Relaxed structures: I-42m Cu2HgSiTe4(001) on P63/mmc MoTe2(0001)

3 cells of Cu2HgSiTe4(001) on 10 of MoTe2(0001), with [010] along [1-100]; the film is strained by +0.3% and −3.5% in the plane and +2.1% along its normal. The learned potential PET-MAD placed the film on the substrate, for up to three pairs of terminations. DFT then relaxed up to 6 Å on each side of the interface, with the rest of the substrate held and the rest of the film rigid, and the same atoms of each slab alone.

The interface (24 Cu, 12 Hg, 40 Mo, 12 Si and 128 Te atoms), relaxed in r2SCAN+rVV10:
216
Lattice="0 6.1415 0 -17.7291 0 0 0 0 64" pbc="T T F"
Te -15.961 1.024 7.22
Te -12.415 1.024 7.22
Te -8.87 1.024 7.22
Te -5.324 1.024 7.22
Te -1.778 1.024 7.22
Te -14.188 4.094 7.22
Te -10.642 4.094 7.22
Te -7.097 4.094 7.22
Te -3.551 4.094 7.22
Te -0.005 4.094 7.22
Mo -14.19 2.048 9.01
Mo -10.644 2.048 9.01
Mo -7.099 2.048 9.01
Mo -3.553 2.048 9.01
Mo -0.007 2.048 9.01
Mo -15.963 5.119 9.01
Mo -12.417 5.119 9.01
Mo -8.871 5.119 9.01
Mo -5.326 5.119 9.01
Mo -1.78 5.119 9.01
Te -15.962 1.024 10.804
Te -12.416 1.024 10.804
Te -8.87 1.024 10.804
Te -5.325 1.024 10.804
Te -1.779 1.024 10.804
Te -14.189 4.094 10.804
Te -10.643 4.094 10.804
Te -7.098 4.094 10.804
Te -3.552 4.094 10.804
Te -0.006 4.094 10.804
Te -14.183 2.047 14.281
Te -10.637 2.047 14.281
Te -7.092 2.047 14.281
Te -3.546 2.047 14.281
Te 0 2.047 14.281
Te -15.956 5.118 14.281
Te -12.41 5.118 14.281
Te -8.865 5.118 14.281
Te -5.319 5.118 14.281
Te -1.773 5.118 14.281
Mo -15.956 1.024 16.077
Mo -12.41 1.024 16.077
Mo -8.865 1.024 16.077
Mo -5.319 1.024 16.077
Mo -1.773 1.024 16.077
Mo -14.183 4.094 16.077
Mo -10.637 4.094 16.077
Mo -7.092 4.094 16.077
Mo -3.546 4.094 16.077
Mo 0 4.094 16.077
Te -14.183 2.047 17.872
Te -10.637 2.047 17.872
Te -7.092 2.047 17.872
Te -3.546 2.047 17.872
Te 0 2.047 17.872
Te -15.956 5.118 17.872
Te -12.41 5.118 17.872
Te -8.865 5.118 17.872
Te -5.319 5.118 17.872
Te -1.773 5.118 17.872
Te -15.956 1.024 21.401
Te -12.41 1.024 21.401
Te -8.865 1.024 21.401
Te -5.319 1.024 21.401
Te -1.773 1.024 21.401
Te -14.183 4.094 21.401
Te -10.637 4.094 21.401
Te -7.092 4.094 21.401
Te -3.546 4.094 21.401
Te 0 4.094 21.401
Mo -14.183 2.047 23.197
Mo -10.637 2.047 23.197
Mo -7.092 2.047 23.197
Mo -3.546 2.047 23.197
Mo 0 2.047 23.197
Mo -15.956 5.118 23.197
Mo -12.41 5.118 23.197
Mo -8.865 5.118 23.197
Mo -5.319 5.118 23.197
Mo -1.773 5.118 23.197
Te -15.956 1.024 24.992
Te -12.41 1.024 24.992
Te -8.865 1.024 24.992
Te -5.319 1.024 24.992
Te -1.773 1.024 24.992
Te -14.183 4.094 24.992
Te -10.637 4.094 24.992
Te -7.092 4.094 24.992
Te -3.546 4.094 24.992
Te 0 4.094 24.992
Te -10.637 2.033 28.446
Te -17.715 2.04 28.492
Te -14.193 2.018 28.473
Te -7.077 2.03 28.456
Te -3.534 2.045 28.469
Te -15.957 5.083 28.503
Te -12.417 5.093 28.453
Te -8.851 5.101 28.462
Te -5.308 5.099 28.462
Te -1.754 5.107 28.494
Mo -12.404 0.996 30.243
Mo -8.862 1.017 30.243
Mo -10.64 4.083 30.238
Mo -15.951 0.99 30.286
Mo -5.308 1 30.253
Mo -1.767 1.026 30.269
Mo -17.726 4.071 30.306
Mo -14.161 4.06 30.274
Mo -7.077 4.069 30.258
Mo -3.546 4.095 30.269
Te -10.639 2.049 32.021
Te -7.083 2.009 32.037
Te -3.547 2.053 32.041
Te -8.861 5.106 32.025
Te -17.723 2.015 32.077
Te -14.164 2.002 32.05
Te -15.911 5.066 32.09
Te -12.389 5.106 32.059
Te -5.325 5.098 32.069
Te -1.799 5.144 32.081
Cu -15.004 5.063 34.678
Cu -8.87 5.126 34.65
Cu -2.777 5.205 34.711
Te -4.407 0.766 35.448
Te -13.363 3.368 35.435
Te -10.326 0.805 35.496
Te -16.26 0.89 35.464
Te -1.502 3.235 35.454
Te -7.409 3.316 35.511
Hg -11.837 5.123 37.019
Hg -5.914 5.142 37.035
Hg -0.007 5.126 36.953
Si -2.976 2.035 37.134
Si -14.773 2.084 37.131
Si -8.874 2.06 37.157
Te -13.413 0.641 38.709
Te -7.497 0.631 38.729
Te -1.58 0.61 38.699
Te -16.168 3.506 38.7
Te -10.257 3.492 38.72
Te -4.333 3.477 38.712
Cu -11.828 2.061 40.108
Cu -5.919 2.061 40.108
Cu -0.009 2.061 40.108
Cu -14.785 5.129 40.075
Cu -8.876 5.129 40.075
Cu -2.966 5.129 40.075
Te -16.375 0.397 41.479
Te -10.465 0.397 41.479
Te -4.556 0.397 41.479
Te -13.193 3.723 41.479
Te -7.284 3.723 41.479
Te -1.374 3.723 41.479
Hg -14.787 2.063 43.12
Hg -8.877 2.063 43.12
Hg -2.968 2.063 43.12
Si -11.829 5.131 43.094
Si -5.92 5.131 43.094
Si -0.01 5.131 43.094
Te -13.182 0.384 44.725
Te -7.272 0.384 44.725
Te -1.363 0.384 44.725
Te -16.389 3.737 44.731
Te -10.479 3.737 44.731
Te -4.57 3.737 44.731
Cu -11.831 2.058 46.098
Cu -5.921 2.058 46.098
Cu -0.011 2.058 46.098
Cu -14.783 5.132 46.132
Cu -8.874 5.132 46.132
Cu -2.964 5.132 46.132
Te -16.148 0.652 47.503
Te -10.239 0.652 47.503
Te -4.329 0.652 47.503
Te -13.42 3.468 47.502
Te -7.511 3.468 47.502
Te -1.601 3.468 47.502
Si -14.784 2.06 49.118
Si -8.874 2.06 49.118
Si -2.965 2.06 49.118
Hg -11.832 5.134 49.143
Hg -5.923 5.134 49.143
Hg -0.013 5.134 49.143
Te -16.137 3.455 50.749
Te -10.227 3.455 50.749
Te -4.317 3.455 50.749
Te -13.434 0.666 50.755
Te -7.525 0.666 50.755
Te -1.615 0.666 50.755
Cu -14.785 5.129 52.121
Cu -8.876 5.129 52.121
Cu -2.966 5.129 52.121
Cu -11.828 2.061 52.155
Cu -5.919 2.061 52.155
Cu -0.009 2.061 52.155
Te -16.369 0.422 53.522
Te -10.46 0.422 53.522
Te -4.55 0.422 53.522
Te -13.205 3.696 53.525
Te -7.295 3.696 53.525
Te -1.386 3.696 53.525
Si -11.832 5.13 55.104
Si -5.923 5.13 55.104
Si -0.013 5.13 55.104
Hg -14.797 2.06 55.277
Hg -8.888 2.06 55.277
Hg -2.978 2.06 55.277
Te -13.299 0.168 56.797
Te -7.389 0.168 56.797
Te -1.48 0.168 56.797
Cu -11.831 2.078 56.771
Cu -5.921 2.078 56.771
Cu -0.011 2.078 56.771
Te -16.255 3.977 56.796
Te -10.345 3.977 56.796
Te -4.436 3.977 56.796

The strained slab of I-42m Cu2HgSiTe4(001) alone (24 Cu, 12 Hg, 12 Si and 48 Te atoms), relaxed in r2SCAN+rVV10:
96
Lattice="0 6.1415 0 -17.7291 0 0 0 0 34.56" pbc="T T F"
Te -16.281 0.881 6.595
Te -10.371 0.881 6.595
Te -4.462 0.881 6.595
Te -13.307 3.249 6.595
Te -7.397 3.249 6.595
Te -1.488 3.249 6.595
Cu -14.818 5.117 6.611
Cu -8.909 5.117 6.613
Cu -2.999 5.117 6.612
Hg -11.822 5.121 8.156
Hg -5.913 5.121 8.156
Hg -0.003 5.121 8.156
Si -14.783 2.052 8.285
Si -8.873 2.052 8.285
Si -2.963 2.052 8.285
Te -13.412 0.617 9.874
Te -7.502 0.617 9.874
Te -1.592 0.617 9.874
Te -16.153 3.486 9.877
Te -10.243 3.486 9.877
Te -4.334 3.486 9.877
Cu -14.785 5.122 11.24
Cu -8.875 5.122 11.24
Cu -2.966 5.122 11.24
Cu -11.828 2.055 11.273
Cu -5.918 2.055 11.273
Cu -0.009 2.055 11.273
Te -16.375 0.391 12.644
Te -10.465 0.391 12.644
Te -4.555 0.391 12.644
Te -13.193 3.716 12.644
Te -7.283 3.716 12.644
Te -1.374 3.716 12.644
Hg -14.787 2.057 14.285
Hg -8.877 2.057 14.285
Hg -2.967 2.057 14.285
Si -11.829 5.124 14.259
Si -5.919 5.124 14.259
Si -0.009 5.124 14.259
Te -13.182 0.378 15.89
Te -7.272 0.378 15.89
Te -1.362 0.378 15.89
Te -16.389 3.73 15.897
Te -10.479 3.73 15.897
Te -4.569 3.73 15.897
Cu -11.83 2.052 17.263
Cu -5.92 2.052 17.263
Cu -0.011 2.052 17.263
Cu -14.783 5.125 17.297
Cu -8.873 5.125 17.297
Cu -2.963 5.125 17.297
Te -16.148 0.645 18.668
Te -10.238 0.645 18.668
Te -4.328 0.645 18.668
Te -13.42 3.461 18.667
Te -7.51 3.461 18.667
Te -1.6 3.461 18.667
Si -14.784 2.054 20.283
Si -8.874 2.054 20.283
Si -2.964 2.054 20.283
Hg -11.832 5.128 20.308
Hg -5.922 5.128 20.308
Hg -0.012 5.128 20.308
Te -13.434 0.659 21.92
Te -7.524 0.659 21.92
Te -1.614 0.659 21.92
Te -16.137 3.449 21.914
Te -10.227 3.449 21.914
Te -4.317 3.449 21.914
Cu -11.828 2.055 23.32
Cu -5.918 2.055 23.32
Cu -0.009 2.055 23.32
Cu -14.785 5.122 23.287
Cu -8.875 5.122 23.287
Cu -2.966 5.122 23.287
Te -16.369 0.416 24.688
Te -10.459 0.416 24.688
Te -4.55 0.416 24.688
Te -13.205 3.689 24.69
Te -7.295 3.689 24.69
Te -1.385 3.689 24.69
Si -11.832 5.124 26.269
Si -5.922 5.124 26.269
Si -0.013 5.124 26.269
Hg -14.797 2.054 26.442
Hg -8.887 2.054 26.442
Hg -2.978 2.054 26.442
Cu -11.831 2.072 27.936
Cu -5.921 2.072 27.936
Cu -0.011 2.072 27.936
Te -13.299 0.162 27.962
Te -7.389 0.162 27.962
Te -1.479 0.162 27.962
Te -16.255 3.971 27.961
Te -10.345 3.971 27.961
Te -4.435 3.971 27.961
